Relaxed structures: C2/c BiO2(100) on P63mc AlN(11-20)

1 cell of BiO2(100) on 1 of AlN(11-20), with [010] along [0001]; the film is strained by −3.4% and −3.8% in the plane and +2.8% along its normal. The learned potential PET-MAD placed the film on the substrate, for up to three pairs of terminations. DFT then relaxed up to 6 Å on each side of the interface, with the rest of the substrate held and the rest of the film rigid, and the same atoms of each slab alone.

The interface (24 Al, 16 Bi, 24 N and 32 O atoms), relaxed in r2SCAN+rVV10:
96
Lattice="4.9718 0 0 0 5.3721 0 0 0 56" pbc="T T F"
N 3.107 0.896 6.62
N 0.623 4.478 6.621
Al 4.869 0.734 6.791
Al 2.385 4.64 6.788
N 0.591 1.79 8.14
Al 2.488 1.804 8.103
Al 0.001 3.568 8.102
N 3.077 3.582 8.139
N 3.063 0.905 9.696
Al 4.963 0.891 9.715
N 0.577 4.468 9.695
Al 2.478 4.482 9.714
N 0.582 1.79 11.248
N 3.068 3.582 11.248
Al 4.963 3.579 11.25
Al 2.478 1.794 11.25
N 3.066 0.895 12.797
Al 4.963 0.895 12.797
N 0.58 4.477 12.797
Al 2.478 4.477 12.797
N 0.58 1.791 14.348
Al 2.478 1.791 14.348
N 3.066 3.581 14.348
Al 4.963 3.581 14.348
N 3.066 0.895 15.898
Al 4.963 0.895 15.898
N 0.58 4.477 15.898
Al 2.478 4.477 15.898
N 0.58 1.791 17.449
Al 2.478 1.791 17.449
N 3.066 3.581 17.449
Al 4.963 3.581 17.449
N 3.068 0.9 19.003
Al 4.962 0.889 18.989
N 0.584 4.475 19.002
Al 2.482 4.479 19.008
N 0.592 1.797 20.521
Al 2.487 1.802 20.559
Al 0.002 3.587 20.564
N 3.076 3.595 20.569
N 3.091 0.91 22.103
Al 4.959 0.896 22.075
N 0.603 4.501 22.102
Al 2.492 4.505 22.128
N 0.685 1.966 23.384
Al 2.512 1.836 23.652
Al 0.024 3.649 23.702
N 3.121 3.627 23.667
O 2.802 1.112 25.192
O 0.535 4.358 25.202
Bi 2.61 4.485 25.67
O 4.543 0.422 27.936
O 3.586 3.121 28.078
Bi 0.453 4.052 28.797
Bi 3.074 1.383 29.001
O 1.285 2.257 29.691
O 2.17 5.057 29.694
O 4.717 4.602 30.701
O 3.805 1.892 30.838
Bi 0.55 1.071 31.884
Bi 3.113 3.759 31.886
O 3.869 0.215 33.009
O 4.767 2.902 33.007
O 2.233 2.384 34.039
O 1.429 5.069 34.041
Bi 3.073 0.679 34.894
Bi 0.588 3.364 34.895
O 4.715 1.663 35.75
O 3.918 4.349 35.753
O 2.275 1.145 36.779
O 1.384 3.827 36.781
Bi 0.627 0.282 37.906
Bi 3.036 2.967 37.905
O 1.384 2.11 39.03
O 2.281 4.797 39.028
O 3.915 1.592 40.061
O 4.719 4.279 40.06
Bi 0.587 2.574 40.915
Bi 3.074 5.259 40.915
O 1.432 0.872 41.773
O 2.229 3.558 41.771
O 3.87 0.351 42.802
O 4.761 3.04 42.8
Bi 3.113 2.177 43.927
Bi 0.55 4.862 43.926
O 3.838 4.039 45.034
O 4.797 1.348 45.067
O 1.416 3.516 46.003
O 2.309 0.909 46.103
Bi 0.62 1.817 46.939
Bi 3.013 4.508 46.901
O 4.817 5.364 47.632
O 4.001 2.9 47.811
O 1.332 2.27 48.819
O 2.3 4.891 48.808
Bi 0.434 4.093 49.352

The strained slab of C2/c BiO2(100) alone (16 Bi and 32 O atoms), relaxed in r2SCAN+rVV10:
48
Lattice="4.9718 0 0 0 5.3721 0 0 0 36" pbc="T T F"
Bi 3.262 4.63 6.575
O 2.366 1.079 7.1
O 1.414 3.82 7.122
O 4.658 0.433 8.107
O 3.875 3.338 8.269
Bi 3.074 1.536 8.97
Bi 0.686 4.208 9.011
O 1.399 2.449 9.822
O 2.282 5.207 9.896
O 3.882 1.998 10.84
O 4.829 4.676 10.879
Bi 0.583 1.157 11.979
Bi 3.146 3.845 11.98
O 3.903 0.301 13.103
O 4.801 2.988 13.101
O 2.267 2.47 14.134
O 1.463 5.154 14.135
Bi 3.106 0.765 14.989
Bi 0.622 3.45 14.989
O 4.748 1.749 15.845
O 3.952 4.435 15.847
O 2.309 1.231 16.874
O 1.417 3.913 16.875
Bi 0.66 0.368 18.001
Bi 3.069 3.052 17.999
O 1.417 2.196 19.124
O 2.315 4.883 19.122
O 3.949 1.677 20.156
O 4.753 4.365 20.154
Bi 0.62 2.66 21.009
Bi 3.108 5.345 21.01
O 1.466 0.958 21.868
O 2.262 3.644 21.865
O 3.903 0.436 22.896
O 4.795 3.126 22.894
Bi 3.146 2.263 24.021
Bi 0.583 4.948 24.02
O 3.871 4.125 25.129
O 4.83 1.433 25.162
O 1.45 3.602 26.097
O 2.342 0.995 26.197
Bi 0.653 1.903 27.033
Bi 3.046 4.594 26.996
O 4.85 0.078 27.727
O 4.034 2.986 27.905
O 1.366 2.356 28.914
O 2.333 4.977 28.902
Bi 0.467 4.179 29.447
